Relaxed structures: I4/m Nb4N5(100) on Pnnm CuSe2(101)

4 cells of Nb4N5(100) on 3 of CuSe2(101), with [001] along [1-1-1]; the film is strained by +2.9% and −3.9% in the plane and +0.8% along its normal. The learned potential PET-MAD placed the film on the substrate, for up to three pairs of terminations. DFT then relaxed up to 6 Å on each side of the interface, with the rest of the substrate held and the rest of the film rigid, and the same atoms of each slab alone.

The interface (24 Cu, 80 N, 64 Nb and 48 Se atoms), relaxed in r2SCAN+rVV10:
216
Lattice="6.1953 6.2471 0 -12.3906 6.2471 0 0 0 38.4" pbc="T T F"
Se -5.452 2.771 6.575
Se 0.744 2.771 6.575
Se -10.037 5.896 6.579
Se -3.842 5.896 6.579
Se 2.354 5.896 6.579
Se -5.451 9.018 6.575
Cu 0.123 0.475 7.347
Cu -6.072 6.722 7.347
Cu 0.123 6.722 7.347
Cu -3.223 3.603 7.352
Cu 2.972 3.603 7.352
Cu -3.223 9.85 7.352
Se -2.352 1.189 7.583
Se -6.941 4.31 7.579
Se -0.745 4.31 7.579
Se -8.547 7.436 7.583
Se -2.352 7.436 7.583
Se -6.941 10.557 7.579
Se -3.848 3.689 9.717
Se 2.347 3.689 9.717
Se -11.643 6.812 9.715
Se -5.447 6.812 9.715
Se 0.748 6.812 9.715
Se -3.848 9.936 9.717
Cu -6.243 4.447 10.113
Cu -0.048 4.447 10.113
Cu -9.247 7.575 10.119
Cu -3.052 7.575 10.119
Cu 3.143 7.575 10.119
Cu -6.243 10.694 10.113
Se -0.728 2.075 10.735
Se -8.564 5.199 10.735
Se -2.369 5.199 10.735
Se 3.826 5.199 10.735
Se -6.923 8.322 10.735
Se -0.728 8.322 10.735
Se -5.518 4.622 12.629
Se 0.779 4.659 12.609
Se -3.798 7.743 12.706
Se 2.38 7.782 12.667
Se -5.427 10.746 12.738
Se -9.933 7.619 12.854
Cu -0.045 2.172 13.105
Cu -9.245 5.239 13.119
Cu -3.09 5.353 13.089
Cu -6.166 8.43 13.094
Cu 0.036 8.507 13.053
Cu 3.136 5.29 13.212
Se -2.39 3.044 13.707
Se -6.921 6.213 13.708
Se -0.616 6.23 13.703
Se 5.491 5.95 13.825
Se -2.302 9.248 13.812
Se -8.427 9.174 13.908
Se 0.729 2.152 15.366
Se -3.426 5.403 15.455
Se 2.324 5.52 15.62
Cu -5.563 6.256 15.712
Cu -0.04 5.881 16.005
Cu -3.057 9.885 15.964
Cu -3.061 3.195 16.202
Cu -8.922 9.714 16.273
Cu -6.197 12.441 16.269
Se -6.768 4.33 16.522
Se 3.786 7.164 16.497
Se -4.762 8.364 16.562
Se -0.502 3.668 16.724
Se -10.177 5.501 17.133
Se -5.11 2.87 17.583
Se -1.681 6.568 17.72
Se -7.08 10.638 17.676
Se -9.489 7.971 17.801
N -0.476 1.511 18.937
N -5.184 6.257 18.921
Nb -3.733 7.737 18.899
Nb 4.181 6.367 19.026
Nb 0.846 3.052 19.084
N 2.437 4.665 19.088
Nb -6.685 4.818 19.134
N -2.018 9.482 19.081
N 2.733 7.621 19.62
N -0.348 4.451 19.721
N -8.033 6.051 19.698
N -4.95 9.18 19.683
Nb -3.464 10.737 19.775
Nb -1.889 2.882 19.892
Nb 1.162 6.045 19.882
Nb -6.5 7.656 19.912
Nb -1.704 5.96 20.17
N -3.316 4.36 20.409
N -11.072 5.941 20.365
N -0.216 7.538 20.417
Nb -6.27 10.529 20.387
Nb -4.749 2.644 20.503
Nb -9.424 7.354 20.471
N -7.962 9.056 20.458
Nb -0.171 1.057 21.037
N 1.534 2.596 21.025
N -6.162 4.172 21.004
Nb 3.073 4.293 20.99
Nb -4.616 5.894 21.013
Nb -1.741 8.822 20.995
N 4.573 5.733 21.057
N -3.152 7.354 21.08
N 1.648 5.601 21.73
N -2.992 10.278 21.72
N -1.469 2.47 21.793
N -6.07 7.178 21.774
N -1.286 5.453 22.324
N -4.397 2.331 22.41
Nb -10.521 5.415 22.45
N -8.998 6.973 22.393
N -5.952 10.156 22.381
Nb -2.729 3.974 22.503
Nb 0.189 6.91 22.514
Nb -7.478 8.548 22.531
N 0.431 0.592 23.109
N 3.504 3.708 23.107
N -4.225 5.276 23.108
N -1.105 8.438 23.094
Nb 1.923 2.197 23.212
Nb -5.838 3.797 23.232
Nb 5.011 5.346 23.247
Nb -2.711 6.879 23.256
Nb -2.521 9.881 23.729
Nb -0.983 1.994 23.771
Nb 2.12 5.157 23.752
Nb -5.651 6.675 23.757
N 0.526 3.617 23.88
N -7.226 5.2 23.859
N 3.6 6.766 23.861
N -4.13 8.322 23.885
Nb -0.922 5.072 24.442
Nb -8.666 6.634 24.442
Nb 2.175 8.195 24.442
Nb -5.569 9.757 24.442
N -2.412 3.462 24.591
N 0.685 6.586 24.591
N -7.059 8.148 24.591
N -3.961 11.271 24.591
N -5.349 3.305 25.203
N -2.251 6.429 25.203
N -9.995 7.991 25.203
N -6.898 11.114 25.203
N -0.55 1.59 25.814
N 2.548 4.714 25.814
N -5.196 6.276 25.814
N -2.098 9.399 25.814
Nb 1.058 3.1 25.959
Nb -6.686 4.662 25.959
Nb 4.156 6.224 25.959
Nb -3.588 7.785 25.959
N -0.379 4.545 26.523
N -8.123 6.107 26.523
N 2.718 7.669 26.523
N -5.026 9.231 26.523
Nb -1.959 2.994 26.679
Nb 1.139 6.118 26.679
Nb -6.605 7.679 26.679
Nb -3.508 10.803 26.679
Nb -4.876 2.839 27.216
N -3.376 4.447 27.205
N -11.12 6.009 27.205
Nb -1.778 5.963 27.216
Nb -9.522 7.524 27.216
N -0.278 7.571 27.205
N -8.022 9.133 27.205
Nb -6.425 10.648 27.216
Nb -0.115 1.145 27.868
Nb 2.983 4.269 27.868
Nb -4.761 5.831 27.868
Nb -1.664 8.954 27.868
N 1.456 2.691 28.02
N -6.288 4.253 28.02
N 4.554 5.815 28.02
N -3.19 7.377 28.02
N -1.503 2.541 28.69
N 1.594 5.664 28.69
N -6.15 7.226 28.69
N -3.052 10.35 28.69
Nb -2.921 3.971 29.325
Nb -10.665 5.533 29.325
Nb 0.177 7.095 29.325
Nb -7.567 8.657 29.325
N -4.472 2.414 29.366
N -1.375 5.538 29.366
N -9.119 7.1 29.366
N -6.021 10.223 29.366
N 0.339 0.699 30.011
N 3.437 3.823 30.011
N -4.307 5.385 30.011
N -1.21 8.508 30.011
Nb 1.848 2.315 30.307
Nb -5.896 3.877 30.307
Nb 4.945 5.439 30.307
Nb -2.799 7 30.307
Nb -1.091 2.125 30.51
Nb 2.006 5.248 30.51
Nb -5.738 6.81 30.51
Nb -2.64 9.934 30.51
N 0.487 3.687 30.889
N -7.257 5.248 30.889
N 3.585 6.81 30.889
N -4.159 8.372 30.889
Nb -0.949 5.086 31.254
Nb -8.693 6.648 31.254
Nb 2.149 8.21 31.254
Nb -5.595 9.772 31.254
N -2.394 3.453 31.36
N 0.704 6.576 31.36
N -7.04 8.138 31.36
N -3.942 11.262 31.36
N -5.309 3.265 31.938
N -2.212 6.389 31.938
N -9.956 7.951 31.938
N -6.858 11.074 31.938

The strained slab of I4/m Nb4N5(100) alone (80 N and 64 Nb atoms), relaxed in r2SCAN+rVV10:
144
Lattice="6.1953 6.2471 0 -12.3906 6.2471 0 0 0 26.88" pbc="T T F"
N -0.626 1.609 6.875
N 2.461 4.727 6.881
N -5.277 6.292 6.877
N -2.181 9.415 6.878
Nb 0.862 3.225 7.186
Nb -6.875 4.788 7.187
Nb 3.971 6.353 7.188
Nb -3.78 7.914 7.186
N -0.485 4.577 7.501
N -8.227 6.137 7.504
N 2.615 7.699 7.501
N -5.131 9.262 7.499
Nb -1.966 2.948 7.907
Nb 1.131 6.074 7.907
Nb -6.614 7.633 7.906
Nb -3.514 10.76 7.907
N -3.418 4.395 8.346
N -11.16 5.961 8.344
N -0.319 7.521 8.342
N -8.065 9.08 8.344
Nb -4.85 2.718 8.536
Nb -1.753 5.849 8.538
Nb -9.494 7.404 8.539
Nb -6.401 10.534 8.536
Nb -0.158 1.128 8.986
N 1.394 2.694 9.039
N -6.351 4.258 9.044
Nb 2.956 4.261 8.986
Nb -4.794 5.821 8.986
N -3.257 7.385 9.047
Nb -1.701 8.939 8.987
N 4.485 5.825 9.053
N -1.535 2.517 9.783
N 1.561 5.636 9.78
N -6.183 7.199 9.782
N -3.083 10.325 9.782
N -4.461 2.362 10.409
N -1.363 5.486 10.408
N -9.107 7.046 10.409
N -6.011 10.172 10.407
Nb -2.912 3.932 10.513
Nb -10.656 5.492 10.512
Nb 0.186 7.054 10.511
Nb -7.557 8.617 10.512
N 0.317 0.621 11.106
N 3.414 3.743 11.108
N -4.331 5.306 11.107
N -1.232 8.429 11.107
Nb 1.79 2.251 11.208
Nb -5.956 3.812 11.207
Nb 4.885 5.374 11.207
Nb -2.857 6.936 11.208
Nb -1.048 2.053 11.767
Nb 2.047 5.175 11.765
Nb -5.696 6.737 11.766
Nb -2.597 9.862 11.766
N 0.425 3.678 11.895
N -7.319 5.241 11.895
N 3.522 6.803 11.896
N -4.222 8.364 11.895
Nb -1.026 5.107 12.442
Nb -8.77 6.669 12.442
Nb 2.072 8.231 12.442
Nb -5.672 9.793 12.442
N -2.516 3.498 12.591
N 0.582 6.622 12.591
N -7.162 8.183 12.591
N -4.065 11.307 12.591
N -5.452 3.341 13.203
N -2.354 6.465 13.203
N -10.099 8.026 13.203
N -7.001 11.15 13.203
N -0.653 1.626 13.814
N 2.445 4.749 13.814
N -5.299 6.311 13.814
N -2.202 9.435 13.814
Nb 0.955 3.136 13.959
Nb -6.789 4.697 13.959
Nb 4.053 6.259 13.959
Nb -3.691 7.821 13.959
N -0.482 4.581 14.523
N -8.227 6.143 14.523
N 2.615 7.704 14.523
N -5.129 9.266 14.523
Nb -2.062 3.03 14.679
Nb 1.035 6.153 14.679
Nb -6.709 7.715 14.679
Nb -3.611 10.838 14.679
Nb -4.979 2.875 15.217
N -3.479 4.483 15.205
N -11.223 6.045 15.205
Nb -1.881 5.998 15.217
Nb -9.626 7.56 15.217
N -0.382 7.606 15.205
N -8.126 9.168 15.205
Nb -6.528 10.684 15.217
Nb -0.218 1.181 15.868
Nb 2.88 4.304 15.868
Nb -4.865 5.866 15.868
Nb -1.767 8.99 15.868
N 1.353 2.727 16.02
N -6.391 4.288 16.02
N 4.451 5.85 16.02
N -3.293 7.412 16.02
N -1.607 2.576 16.69
N 1.491 5.7 16.69
N -6.253 7.261 16.69
N -3.156 10.385 16.69
Nb -3.024 4.007 17.325
Nb -10.768 5.569 17.325
Nb 0.074 7.131 17.325
Nb -7.67 8.692 17.325
N -4.576 2.45 17.366
N -1.478 5.574 17.366
N -9.222 7.135 17.366
N -6.124 10.259 17.366
N 0.236 0.735 18.011
N 3.334 3.858 18.011
N -4.411 5.42 18.011
N -1.313 8.544 18.011
Nb 1.744 2.351 18.308
Nb -6 3.912 18.308
Nb 4.842 5.474 18.308
Nb -2.902 7.036 18.308
Nb -1.194 2.16 18.51
Nb 1.903 5.284 18.51
Nb -5.841 6.846 18.51
Nb -2.743 9.969 18.51
N 0.384 3.722 18.889
N -7.36 5.284 18.889
N 3.481 6.846 18.889
N -4.263 8.408 18.889
Nb -1.052 5.122 19.254
Nb -8.796 6.684 19.254
Nb 2.046 8.245 19.254
Nb -5.698 9.807 19.254
N -2.497 3.488 19.36
N 0.601 6.612 19.36
N -7.143 8.174 19.36
N -4.046 11.297 19.36
N -5.413 3.301 19.938
N -2.315 6.425 19.938
N -10.059 7.986 19.938
N -6.961 11.11 19.938

The interface (24 Cu, 80 N, 64 Nb and 48 Se atoms), relaxed in r2SCAN+rVV10:
216
Lattice="6.1953 6.2471 0 -12.3906 6.2471 0 0 0 40.32" pbc="T T F"
Se -5.452 2.771 7.456
Se 0.744 2.771 7.456
Se -10.037 5.896 7.46
Se -3.842 5.896 7.46
Se 2.354 5.896 7.46
Se -5.451 9.018 7.456
Cu 0.123 0.475 8.229
Cu -3.223 3.603 8.233
Cu 2.972 3.603 8.233
Cu -6.072 6.722 8.229
Cu 0.123 6.722 8.229
Cu -3.223 9.85 8.233
Se -2.352 1.189 8.464
Se -6.941 4.31 8.461
Se -0.745 4.31 8.461
Se -8.547 7.436 8.464
Se -2.352 7.436 8.464
Se -6.941 10.557 8.461
Se -3.848 3.689 10.598
Se 2.347 3.689 10.598
Se -11.643 6.812 10.596
Se -5.447 6.812 10.596
Se 0.748 6.812 10.596
Se -3.848 9.936 10.598
Cu -6.243 4.447 10.994
Cu -0.048 4.447 10.994
Cu -9.247 7.575 11.001
Cu -3.052 7.575 11.001
Cu 3.143 7.575 11.001
Cu -6.243 10.694 10.994
Se -0.728 2.075 11.616
Se -8.564 5.199 11.616
Se -2.369 5.199 11.616
Se 3.826 5.199 11.616
Se -6.923 8.322 11.616
Se -0.728 8.322 11.616
Se -10.007 7.744 13.529
Se 0.749 4.548 13.646
Se 2.39 7.72 13.583
Se -5.471 10.79 13.588
Se -5.36 4.554 13.659
Se -3.805 7.658 13.834
Cu -0.012 2.208 13.956
Cu -9.233 5.336 14.028
Cu -3.005 5.261 14.022
Cu -6.195 8.376 13.999
Cu 0.024 8.42 13.981
Cu 3.114 5.394 14.162
Se -0.716 6.133 14.623
Se 5.517 6.181 14.588
Se -8.541 9.251 14.571
Se -2.33 2.945 14.73
Se -2.241 9.239 14.688
Se -6.772 6.071 14.773
Se -10.019 5.51 16.363
Se 2.429 5.419 16.637
Cu 0.302 6.598 16.768
Cu 3.02 3.087 16.937
Cu -12.321 6.283 16.923
Cu -2.839 9.512 17.027
Cu -2.602 2.522 17.082
Cu -6.364 5.974 17.227
Se -8.528 7.105 17.279
Se -5.049 8.481 17.442
Se 1.24 8.719 17.365
Se -6.773 10.181 17.448
Se -0.647 3.896 17.507
Se -4.162 5.329 17.826
Se -1.716 7.33 17.846
Se 0.912 2.104 17.91
Se 3.979 6.583 18.088
Se -7.528 4.257 18.635
Nb 2.087 7.995 19.729
Nb -0.853 5.127 19.841
N 0.59 6.549 19.817
Nb -5.636 9.6 19.814
N -2.559 3.409 19.944
Nb -8.336 6.438 19.852
N -7.063 7.945 19.863
N -4.176 11.184 19.891
Nb -0.914 8.229 20.182
Nb -3.961 4.867 20.257
Nb -11.42 6.608 20.428
N -9.832 7.795 20.36
N -5.305 3.107 20.534
N -2.273 6.212 20.576
Nb -8.645 9.509 20.593
N -6.96 10.784 20.557
N 2.453 4.576 21.089
N -0.549 1.388 21.248
N -5.175 6.087 21.314
N -2.169 9.193 21.294
Nb -1.886 2.704 21.678
N -0.426 4.415 21.706
N 2.715 7.509 21.741
N -5.004 9.026 21.728
N -8.12 5.938 21.796
Nb 1.25 5.914 21.832
Nb -6.41 7.475 21.808
Nb -3.576 10.524 21.786
N -0.297 7.429 22.329
N -11.145 5.787 22.413
N -3.331 4.212 22.47
Nb -9.607 7.428 22.526
N -7.962 8.899 22.461
Nb -4.873 2.753 22.61
Nb -1.916 5.766 22.618
Nb -6.484 10.504 22.615
Nb 2.937 4.071 23.124
Nb -1.549 8.718 23.222
Nb -0.027 0.929 23.255
N 1.406 2.558 23.291
N -6.348 4.102 23.296
Nb -4.726 5.543 23.276
N 4.508 5.667 23.316
N -3.219 7.236 23.319
N -1.494 2.336 23.871
Nb 0.017 4.06 23.857
Nb -7.838 5.558 23.88
N -6.145 7.031 23.918
Nb 3.018 7.076 23.866
Nb -4.65 8.711 23.871
N -3.054 10.198 23.895
N 1.542 5.557 23.972
N -1.378 5.356 24.619
N -9.126 6.925 24.608
N 1.737 8.482 24.614
N -6.019 10.04 24.626
N 0.333 0.52 25.22
N 3.431 3.644 25.22
N -4.313 5.205 25.22
N -1.215 8.329 25.22
Nb 1.941 2.03 25.365
Nb -5.803 3.592 25.365
Nb 5.039 5.154 25.365
Nb -2.705 6.715 25.365
N 0.504 3.475 25.929
N -7.24 5.037 25.929
N 3.601 6.599 25.929
N -4.143 8.161 25.929
Nb -1.076 1.924 26.085
Nb 2.022 5.048 26.085
Nb -5.723 6.609 26.085
Nb -2.625 9.733 26.085
Nb -0.893 4.89 26.595
Nb -8.638 6.452 26.595
Nb 2.204 8.014 26.595
Nb -5.54 9.575 26.595
N -2.472 3.34 26.747
N 0.625 6.463 26.747
N -7.119 8.025 26.747
N -4.021 11.149 26.747
Nb -3.911 4.783 27.308
Nb -11.655 6.345 27.308
Nb -0.814 7.906 27.308
Nb -8.558 9.468 27.308
N -5.402 3.173 27.457
N -2.304 6.297 27.457
N -10.048 7.859 27.457
N -6.95 10.982 27.457
N -0.607 1.457 28.05
N 2.491 4.581 28.05
N -5.253 6.143 28.05
N -2.156 9.266 28.05
N -0.463 4.439 28.744
N -8.208 6.001 28.744
N 2.634 7.563 28.744
N -5.11 9.124 28.744
Nb -1.944 2.812 28.815
Nb 1.154 5.936 28.815
Nb -6.59 7.497 28.815
Nb -3.493 10.621 28.815
N -3.396 4.271 29.368
N -11.14 5.833 29.368
N -0.298 7.394 29.368
N -8.042 8.956 29.368
Nb -4.981 2.74 29.482
Nb -1.884 5.864 29.482
Nb -9.628 7.426 29.482
Nb -6.53 10.549 29.482
Nb -0.14 0.996 30.086
Nb 2.957 4.119 30.086
Nb -4.787 5.681 30.086
Nb -1.689 8.804 30.086
N 1.343 2.622 30.176
N -6.401 4.184 30.176
N 4.441 5.746 30.176
N -3.303 7.308 30.176
N -1.614 2.474 30.918
Nb -0.138 4.101 30.907
N 1.484 5.598 30.918
Nb -7.882 5.663 30.907
N -6.261 7.159 30.918
Nb 2.96 7.225 30.907
Nb -4.784 8.787 30.907
N -3.163 10.283 30.918
N -4.538 2.306 31.527
N -1.44 5.43 31.527
N -9.184 6.991 31.527
N -6.087 10.115 31.527
Nb 1.863 2.09 32.047
Nb -5.881 3.652 32.047
Nb 4.96 5.213 32.047
Nb -2.784 6.775 32.047
N 0.253 0.593 32.246
N 3.35 3.717 32.246
N -4.394 5.279 32.246
N -1.296 8.402 32.246
Nb -1.081 1.931 32.717
Nb 2.017 5.055 32.717
Nb -5.727 6.617 32.717
Nb -2.629 9.74 32.717
N 0.445 3.508 32.936
N -7.299 5.07 32.936
N 3.543 6.631 32.936
N -4.201 8.193 32.936

The strained slab of I4/m Nb4N5(100) alone (80 N and 64 Nb atoms), relaxed in r2SCAN+rVV10:
144
Lattice="6.1953 6.2471 0 -12.3906 6.2471 0 0 0 26.88" pbc="T T F"
N -2.77 3.305 6.782
N 0.403 6.541 6.805
N -7.419 7.998 6.79
N -4.245 11.225 6.796
Nb -1.197 4.88 7.066
Nb -8.965 6.518 7.056
Nb 1.887 8.078 7.058
Nb -5.831 9.576 7.068
N -2.629 6.364 7.467
N -7.273 11.046 7.473
N -5.579 3.099 7.612
N -10.233 7.786 7.608
Nb -3.98 4.832 7.681
Nb -11.973 6.167 7.679
Nb -1.134 7.73 7.674
Nb -8.629 9.526 7.683
N -2.361 9.241 8.248
N -0.816 1.423 8.251
N 2.273 4.539 8.261
N -5.47 6.099 8.265
Nb -2.09 2.69 8.911
N -0.695 4.417 8.862
Nb 1.024 5.824 8.905
N -8.455 5.994 8.865
Nb -6.736 7.369 8.902
N 2.394 7.547 8.867
N -5.332 9.096 8.863
Nb -3.618 10.516 8.918
N -3.613 4.212 9.585
N -11.351 5.793 9.581
Nb -2.174 5.906 9.649
N -0.508 7.353 9.574
N -8.258 8.902 9.587
Nb -6.819 10.586 9.653
Nb -5.242 2.747 9.763
Nb -9.885 7.436 9.762
Nb -0.344 1.015 10.294
Nb 2.675 4.046 10.305
Nb -5.043 5.63 10.302
Nb -1.916 8.802 10.29
N 1.109 2.59 10.404
N -6.626 4.146 10.408
N 4.226 5.698 10.413
N -3.523 7.266 10.411
Nb -0.332 4.05 10.95
Nb -8.061 5.579 10.977
N -6.444 7.092 11.05
Nb 2.788 7.142 10.98
Nb -4.966 8.732 10.954
N -1.81 2.405 11.058
N 1.29 5.533 11.05
N -3.37 10.218 11.059
N -1.665 5.394 11.725
N -9.401 6.945 11.722
N 1.44 8.504 11.721
N -6.313 10.075 11.728
N 0.041 0.548 12.322
N 3.139 3.672 12.322
N -4.606 5.234 12.322
N -1.508 8.357 12.322
Nb 1.649 2.058 12.467
Nb -6.095 3.62 12.467
Nb 4.747 5.182 12.467
Nb -2.997 6.744 12.467
N 0.211 3.503 13.032
N -7.533 5.065 13.032
N 3.309 6.627 13.032
N -4.435 8.189 13.032
Nb -1.368 1.952 13.187
Nb 1.729 5.076 13.187
Nb -6.015 6.638 13.187
Nb -2.917 9.761 13.187
Nb -1.186 4.918 13.697
Nb -8.93 6.48 13.697
Nb 1.912 8.042 13.697
Nb -5.832 9.604 13.697
N -2.765 3.368 13.85
N 0.333 6.492 13.85
N -7.411 8.053 13.85
N -4.313 11.177 13.85
Nb -4.204 4.811 14.41
Nb -11.948 6.373 14.41
Nb -1.106 7.934 14.41
Nb -8.85 9.496 14.41
N -5.694 3.201 14.559
N -2.596 6.325 14.559
N -10.34 7.887 14.559
N -7.243 11.01 14.559
N -0.899 1.486 15.153
N 2.198 4.609 15.153
N -5.546 6.171 15.153
N -2.448 9.294 15.153
N -0.756 4.467 15.846
N -8.5 6.029 15.846
N 2.342 7.591 15.846
N -5.402 9.152 15.846
Nb -2.236 2.84 15.917
Nb 0.861 5.964 15.917
Nb -6.883 7.525 15.917
Nb -3.785 10.649 15.917
N -3.688 4.299 16.47
N -11.432 5.861 16.47
N -0.591 7.423 16.47
N -8.335 8.984 16.47
Nb -5.274 2.769 16.584
Nb -2.176 5.892 16.584
Nb -9.92 7.454 16.584
Nb -6.823 10.578 16.584
Nb -0.433 1.024 17.189
Nb 2.665 4.147 17.189
Nb -5.079 5.709 17.189
Nb -1.981 8.833 17.189
N 1.051 2.651 17.278
N -6.693 4.212 17.278
N 4.149 5.774 17.278
N -3.596 7.336 17.278
N -1.906 2.502 18.02
Nb -0.43 4.13 18.009
N 1.191 5.626 18.02
Nb -8.174 5.691 18.009
N -6.553 7.188 18.02
Nb 2.667 7.253 18.009
Nb -5.077 8.815 18.009
N -3.455 10.311 18.02
N -1.733 5.458 18.63
N -9.477 7.019 18.63
N 1.365 8.581 18.63
N -6.379 10.143 18.63
Nb 1.57 2.118 19.149
Nb -6.174 3.68 19.149
Nb 4.668 5.242 19.149
Nb -3.076 6.803 19.149
N -0.04 0.622 19.348
N 3.058 3.745 19.348
N -4.686 5.307 19.348
N -1.589 8.43 19.348
Nb -1.373 1.96 19.819
Nb 1.725 5.083 19.819
Nb -6.019 6.645 19.819
Nb -2.922 9.768 19.819
N 0.153 3.536 20.039
N -7.591 5.098 20.039
N 3.25 6.66 20.039
N -4.494 8.221 20.039

The interface (24 Cu, 80 N, 64 Nb and 48 Se atoms), relaxed in r2SCAN+rVV10:
216
Lattice="6.1953 6.2471 0 -12.3906 6.2471 0 0 0 38.4" pbc="T T F"
Se -5.452 2.771 6.774
Se 0.744 2.771 6.774
Se -10.037 5.896 6.778
Se -3.842 5.896 6.778
Se 2.354 5.896 6.778
Se -5.451 9.018 6.774
Cu 0.123 0.475 7.546
Cu -6.072 6.722 7.546
Cu 0.123 6.722 7.546
Cu -3.223 3.603 7.551
Cu 2.972 3.603 7.551
Cu -3.223 9.85 7.551
Se -2.352 1.189 7.781
Se -6.941 4.31 7.778
Se -0.745 4.31 7.778
Se -8.547 7.436 7.781
Se -2.352 7.436 7.781
Se -6.941 10.557 7.778
Se -3.848 3.689 9.916
Se 2.347 3.689 9.916
Se -11.643 6.812 9.913
Se -5.447 6.812 9.913
Se 0.748 6.812 9.913
Se -3.848 9.936 9.916
Cu -6.243 4.447 10.311
Cu -0.048 4.447 10.311
Cu -9.247 7.575 10.318
Cu -3.052 7.575 10.318
Cu 3.143 7.575 10.318
Cu -6.243 10.694 10.311
Se -0.728 2.075 10.934
Se -8.564 5.199 10.933
Se -2.369 5.199 10.933
Se 3.826 5.199 10.933
Se -6.923 8.322 10.934
Se -0.728 8.322 10.934
Se -5.433 4.622 12.801
Se -3.789 7.727 12.83
Se -10.044 7.759 12.787
Se -5.547 10.854 12.789
Se 2.384 7.739 12.863
Se 0.719 4.654 12.955
Cu -9.317 5.348 13.298
Cu 3.093 5.38 13.281
Cu -0.063 2.148 13.379
Cu -3.019 5.366 13.429
Cu -6.144 8.497 13.429
Cu 0.05 8.528 13.455
Se -6.908 6.138 13.806
Se -8.582 9.318 13.779
Se -2.342 9.239 13.89
Se -2.409 2.956 14.04
Se 5.397 6.034 13.967
Se -0.682 6.18 14.029
Se -9.985 5.387 15.646
Se 0.858 2.482 15.78
Se -3.896 5.792 15.873
Se -5.559 8.633 16.026
Se 0.749 8.797 15.956
Cu 3.091 3.29 16.111
Cu -6.322 6.33 16.209
Cu -2.901 9.455 16.332
Se -0.89 3.848 16.637
Se 2.171 5.562 16.63
Se -8.677 7.078 16.649
Cu -3.382 3.576 16.653
Cu -0.096 6.614 16.819
Se -6.817 4.131 17.132
Se -2.499 7.224 17.184
Se -7.182 9.931 17.207
Cu -11.24 6.834 17.263
Se 4.958 6.748 17.367
N -3.078 3.935 18.537
N -10.744 5.676 18.72
N 0.076 7.164 18.712
N -7.487 8.886 18.671
Nb -1.622 2.569 18.849
Nb 1.548 5.874 19.028
N -4.672 8.933 19.183
N 0.079 4.27 19.305
N -7.707 5.912 19.33
N 3.013 7.429 19.293
Nb -3.337 10.497 19.253
Nb -6.181 7.446 19.394
N -4.846 6.022 19.801
N 2.912 4.505 19.851
N -1.818 9.16 19.903
N -0.262 1.467 20.02
Nb -6.555 4.384 20.024
Nb 4.474 6.104 20.038
Nb 1.197 2.859 20.135
Nb -3.253 7.624 20.059
Nb -3.48 4.571 20.21
Nb -0.378 7.724 20.42
Nb -11.278 6.218 20.491
Nb -8.185 9.441 20.498
N -5.018 3.066 20.632
N -1.937 6.121 20.623
N -9.646 7.777 20.642
N -6.573 10.851 20.656
N -2.132 3.281 21.224
Nb -0.515 4.786 21.271
Nb -8.276 6.275 21.277
N 1.036 6.322 21.27
N -6.728 7.89 21.275
Nb 2.59 7.851 21.295
Nb -5.088 9.441 21.28
N -3.626 11.038 21.265
N 0.841 3.37 21.991
N -6.917 4.899 21.95
N 3.979 6.518 21.976
N -3.754 8.064 21.992
N -3.946 5.08 22.577
N -11.643 6.612 22.64
N -8.562 9.761 22.604
Nb -5.455 3.65 22.731
Nb -2.502 6.576 22.74
N -0.784 8.146 22.685
Nb -7.104 11.381 22.737
Nb -10.155 8.252 22.76
N -1.006 5.263 23.347
N -5.658 9.945 23.343
N -4.118 2.156 23.38
Nb -2.517 3.616 23.41
Nb -10.232 5.193 23.447
N -8.741 6.839 23.359
Nb 0.663 6.751 23.385
Nb -7.139 8.324 23.429
Nb 0.421 3.847 23.976
Nb -7.353 5.38 23.973
Nb 3.486 6.95 23.972
Nb -4.224 8.541 23.981
N -1.097 2.231 24.118
N 2 5.355 24.118
N -5.744 6.917 24.118
N -2.646 10.04 24.118
Nb 0.342 0.788 24.678
Nb 3.44 3.912 24.678
Nb -4.304 5.474 24.678
Nb -1.207 8.597 24.678
N 1.832 2.398 24.828
N -5.912 3.96 24.828
N 4.93 5.521 24.828
N -2.814 7.083 24.828
N -2.976 4.116 25.439
N -10.72 5.678 25.439
N 0.122 7.24 25.439
N -7.622 8.802 25.439
N -0.031 4.27 26.05
N -7.775 5.832 26.05
N 3.067 7.394 26.05
N -4.677 8.955 26.05
Nb -1.639 2.76 26.195
Nb 1.459 5.884 26.195
Nb -6.285 7.445 26.195
Nb -3.188 10.569 26.195
N -0.176 1.296 26.746
N 2.922 4.419 26.746
N -4.822 5.981 26.746
N -1.725 9.105 26.746
Nb 1.4 2.833 26.883
Nb -6.344 4.395 26.883
Nb 4.498 5.957 26.883
Nb -3.246 7.519 26.883
N -4.943 2.971 27.491
Nb -3.432 4.572 27.483
Nb -11.176 6.134 27.483
N -1.845 6.095 27.491
N -9.589 7.657 27.491
Nb -0.334 7.696 27.483
Nb -8.078 9.257 27.483
N -6.491 10.78 27.491
Nb -0.438 4.681 28.124
Nb -8.182 6.242 28.124
Nb 2.66 7.804 28.124
Nb -5.084 9.366 28.124
N -1.965 3.092 28.253
N 1.132 6.216 28.253
N -6.612 7.777 28.253
N -3.514 10.901 28.253
N 0.962 3.272 28.905
N -6.783 4.834 28.905
N 4.059 6.395 28.905
N -3.685 7.957 28.905
Nb -5.366 3.414 29.615
N -3.88 5.035 29.594
Nb -2.268 6.537 29.615
N -11.624 6.596 29.594
Nb -10.012 8.099 29.615
N -0.782 8.158 29.594
N -8.526 9.72 29.594
Nb -6.915 11.223 29.615
Nb -2.37 3.493 30.126
Nb 0.727 6.617 30.126
Nb -7.017 8.178 30.126
Nb -3.919 11.302 30.126
N -0.889 5.122 30.321
N -8.633 6.684 30.321
N 2.209 8.246 30.321
N -5.535 9.807 30.321
Nb 0.541 3.693 30.749
Nb -7.203 5.255 30.749
Nb 3.639 6.816 30.749
Nb -4.105 8.378 30.749
N -1.064 2.18 31.078
N 2.033 5.303 31.078
N -5.711 6.865 31.078
N -2.613 9.989 31.078
Nb 0.292 0.828 31.47
Nb 3.39 3.952 31.47
Nb -4.354 5.514 31.47
Nb -1.256 8.637 31.47
N 1.868 2.357 31.702
N -5.876 3.918 31.702
N 4.965 5.48 31.702
N -2.779 7.042 31.702
